Relaxed structures from a DFT study of a free-standing 1.35 nm diameter [100] nanowire of CuAl2 (I4/mcm); 60 atoms per repeat

They can include metastable forms, forms that only their symmetry keeps from distorting, and reference structures, such as a clean host or a free molecule. Many lattices were held, and may come from another functional.

A wire (40 Al and 20 Cu atoms), relaxed in PBEsol:
60
Lattice="5.995 0 0 0 24.5 0 0 -12.25 21.2176" pbc="T F F"
Al 4.501 6.169 4.707
Al 1.52 3.403 4.826
Al 1.469 8.815 4.834
Al 1.03 6.099 5.435
Al 4.978 3.565 5.534
Al 4.925 8.771 5.548
Cu 3.011 4.884 6.324
Cu 2.985 7.387 6.333
Cu 3.023 2.379 6.482
Cu 2.958 9.887 6.505
Al 1.001 3.644 7.425
Al 5.015 6.138 7.37
Al 0.951 8.62 7.435
Al 4.826 1.144 7.547
Al 4.783 11.107 7.554
Al 4.025 3.689 8.413
Al 2.037 6.138 8.373
Al 3.992 8.563 8.429
Al 2.104 1.274 8.479
Al 2.047 11.001 8.493
Cu 0.121 0.076 9.254
Cu 0.059 12.183 9.269
Cu 0.039 2.521 9.405
Cu 0.015 4.938 9.351
Cu 0 7.317 9.361
Cu 5.994 9.737 9.425
Al 3.952 6.123 10.245
Al 2.056 3.709 10.272
Al 2.026 8.554 10.288
Al 4.14 1.116 10.377
Al 4.092 11.126 10.395
Al 1.165 1.128 11.243
Al 1.14 11.139 11.25
Al 5.02 3.724 11.335
Al 0.971 6.122 11.349
Al 4.995 8.523 11.346
Cu 3.035 2.538 12.254
Cu 3.016 4.941 12.274
Cu 3.004 7.304 12.28
Cu 3.007 9.707 12.276
Cu 3.125 0.098 12.381
Cu 3.103 12.145 12.411
Al 5.117 1.32 13.099
Al 0.988 3.711 13.141
Al 5.094 10.914 13.113
Al 5.019 6.121 13.245
Al 0.965 8.52 13.153
Al 1.842 1.148 14.106
Al 1.798 11.096 14.114
Al 1.933 6.118 14.217
Al 4.019 3.656 14.291
Al 4 8.569 14.307
Cu 0.064 2.453 15.059
Cu 0.041 9.771 15.071
Cu 5.935 4.897 15.292
Cu 5.922 7.325 15.305
Al 1.997 3.697 15.936
Al 1.977 8.532 15.948
Al 3.894 6.097 16.087
Al 1.415 6.108 16.958

A wire (40 Al and 20 Cu atoms), relaxed in PBEsol:
60
Lattice="5.995 0 0 0 24.5 0 0 -12.25 21.2176" pbc="T F F"
Al 4.487 6.125 4.701
Al 1.485 3.42 4.823
Al 1.485 8.829 4.823
Al 1.022 6.125 5.428
Al 4.942 3.518 5.534
Al 4.942 8.732 5.534
Cu 2.99 4.872 6.322
Cu 2.99 7.378 6.322
Cu 2.98 2.371 6.49
Cu 2.98 9.879 6.49
Al 0.964 3.639 7.424
Al 5.009 6.125 7.365
Al 0.964 8.611 7.424
Al 4.8 1.151 7.547
Al 4.8 11.099 7.547
Al 3.999 3.692 8.418
Al 2.028 6.125 8.367
Al 3.999 8.558 8.418
Al 2.066 1.266 8.485
Al 2.066 10.984 8.485
Cu 0.081 0.078 9.264
Cu 0.081 12.172 9.264
Cu 0.012 2.521 9.414
Cu 0.001 4.936 9.354
Cu 0.001 7.314 9.354
Cu 0.012 9.729 9.414
Al 3.944 6.125 10.242
Al 2.035 3.704 10.28
Al 2.035 8.546 10.28
Al 4.107 1.128 10.385
Al 4.107 11.122 10.385
Al 1.153 1.122 11.246
Al 1.153 11.128 11.246
Al 5.006 3.73 11.343
Al 0.968 6.125 11.347
Al 5.006 8.52 11.343
Cu 3.02 2.543 12.267
Cu 3.007 4.944 12.276
Cu 3.007 7.306 12.276
Cu 3.02 9.707 12.267
Cu 3.116 0.107 12.404
Cu 3.116 12.143 12.404
Al 5.112 1.336 13.105
Al 0.975 3.725 13.15
Al 0.975 8.525 13.15
Al 5.112 10.914 13.105
Al 5.019 6.125 13.245
Al 1.833 1.165 14.124
Al 1.833 11.085 14.124
Al 1.938 6.125 14.22
Al 4.006 3.672 14.302
Al 4.006 8.578 14.302
Cu 0.05 2.469 15.07
Cu 0.05 9.782 15.07
Cu 5.93 4.913 15.302
Cu 5.93 7.337 15.302
Al 1.987 3.706 15.949
Al 1.987 8.544 15.949
Al 3.897 6.125 16.094
Al 1.417 6.125 16.963

A wire (40 Al and 20 Cu atoms), relaxed in r2SCAN:
60
Lattice="5.995 0 0 0 24.5 0 0 -12.25 21.2176" pbc="T F F"
Al 4.503 6.125 4.72
Al 1.43 3.401 4.84
Al 1.43 8.849 4.84
Al 0.989 6.125 5.478
Al 4.943 3.532 5.591
Al 4.943 8.717 5.591
Cu 2.967 4.862 6.271
Cu 2.968 7.387 6.272
Cu 2.961 2.361 6.485
Cu 2.961 9.889 6.484
Al 0.976 3.658 7.431
Al 4.96 6.125 7.377
Al 0.976 8.592 7.431
Al 4.728 1.123 7.592
Al 4.727 11.127 7.593
Al 2.026 6.125 8.347
Al 3.991 3.687 8.404
Al 3.991 8.563 8.404
Al 2.061 1.316 8.512
Al 2.062 10.934 8.512
Cu 0.077 0.077 9.259
Cu 5.991 4.939 9.349
Cu 5.991 7.311 9.349
Cu 0.078 12.172 9.26
Cu 0.007 2.522 9.413
Cu 0.007 9.728 9.412
Al 3.93 6.125 10.222
Al 2.035 3.708 10.282
Al 2.035 8.542 10.282
Al 4.119 1.156 10.401
Al 4.119 11.094 10.4
Al 1.184 1.126 11.229
Al 1.184 11.123 11.23
Al 0.979 6.125 11.34
Al 5.022 3.747 11.352
Al 5.023 8.504 11.352
Cu 3.033 2.54 12.286
Cu 3.019 4.943 12.271
Cu 3.019 7.307 12.271
Cu 3.033 9.71 12.286
Cu 3.14 0.107 12.399
Cu 3.14 12.142 12.399
Al 5.136 1.379 13.083
Al 5.137 10.871 13.083
Al 0.988 3.717 13.168
Al 5.038 6.126 13.243
Al 0.988 8.534 13.169
Al 1.785 1.123 14.085
Al 1.786 11.127 14.086
Al 1.933 6.126 14.206
Al 4.036 3.69 14.285
Al 4.036 8.561 14.285
Cu 0.066 2.454 15.092
Cu 0.066 9.796 15.092
Cu 5.95 4.912 15.298
Cu 5.95 7.34 15.299
Al 2.012 3.712 15.928
Al 2.012 8.539 15.928
Al 3.904 6.125 16.042
Al 1.457 6.125 16.937
